Relaxed crystal structures

Hf3RhN (Cmcm), relaxed in r2SCAN:
{"group": "Cmcm", "cell": {"a": 3.236, "b": 11.435, "c": 8.769}, "sites": [["Hf", "4c", 0, 0.056, 0.25], ["Hf", "8f", 0, 0.3699, 0.0595], ["Rh", "4c", 0, 0.7467, 0.25], ["N", "4a", 0, 0, 0]]}

Ba3TlN (P63/mmc), relaxed in PBEsol:
{"group": "P6_3/mmc", "cell": {"a": 7.677, "c": 6.665}, "sites": [["Ba", "6h", 0.1555, 0.311, 0.25], ["Tl", "2d", "1/3", "2/3", 0.75], ["N", "2a", 0, 0, 0]]}

Ba3PbN (P4/mmm), relaxed in r2SCAN:
{"group": "P4/mmm", "cell": {"a": 5.677, "c": 5.329}, "sites": [["Ba", "1a", 0, 0, 0], ["Ba", "2e", 0, 0.5, 0.5], ["Pb", "1c", 0.5, 0.5, 0], ["N", "1b", 0, 0, 0.5]]}

Ba3PdN (Cmcm), relaxed in PBEsol:
{"group": "Cmcm", "cell": {"a": 4.005, "b": 13.927, "c": 10.344}, "sites": [["Ba", "4c", 0, 0.0673, 0.25], ["Ba", "8f", 0, 0.3716, 0.0473], ["Pd", "4c", 0, 0.739, 0.25], ["N", "4a", 0, 0, 0]]}

RaBa3N (P63/mmc), relaxed in r2SCAN:
{"group": "P6_3/mmc", "cell": {"a": 9.449, "c": 6.963}, "sites": [["Ba", "6h", 0.127, 0.254, 0.25], ["Ra", "2d", "1/3", "2/3", 0.75], ["N", "2a", 0, 0, 0]]}

RaBa3N (Pmma), no spin, relaxed in r2SCAN:
{"group": "Pmma", "cell": {"a": 7.002, "b": 10.019, "c": 7.598}, "sites": [["Ba", "2e", 0.25, 0, 0.2653], ["Ba", "4k", 0.25, 0.1793, 0.8539], ["Ra", "2f", 0.25, 0.5, 0.2955], ["N", "2a", 0, 0, 0]]}

Ba3CdN (P63/mmc), relaxed in PBEsol:
{"group": "P6_3/mmc", "cell": {"a": 7.739, "c": 6.657}, "sites": [["Ba", "6h", 0.1541, 0.3082, 0.25], ["Cd", "2d", "1/3", "2/3", 0.75], ["N", "2a", 0, 0, 0]]}

RaBa3N (Cmcm), relaxed in r2SCAN:
{"group": "Cmcm", "cell": {"a": 10.776, "b": 14.531, "c": 6.942}, "sites": [["Ba", "4c", 0, 0.1403, 0.25], ["Ba", "8g", 0.1663, 0.9232, 0.25], ["Ra", "4c", 0, 0.6229, 0.25], ["N", "4a", 0, 0, 0]]}

RaBa3N (Cmcm), relaxed in PBEsol:
{"group": "Cmcm", "cell": {"a": 10.202, "b": 14.153, "c": 6.796}, "sites": [["Ba", "4c", 0, 0.1426, 0.25], ["Ba", "8g", 0.1734, 0.9219, 0.25], ["Ra", "4c", 0, 0.6255, 0.25], ["N", "4a", 0, 0, 0]]}
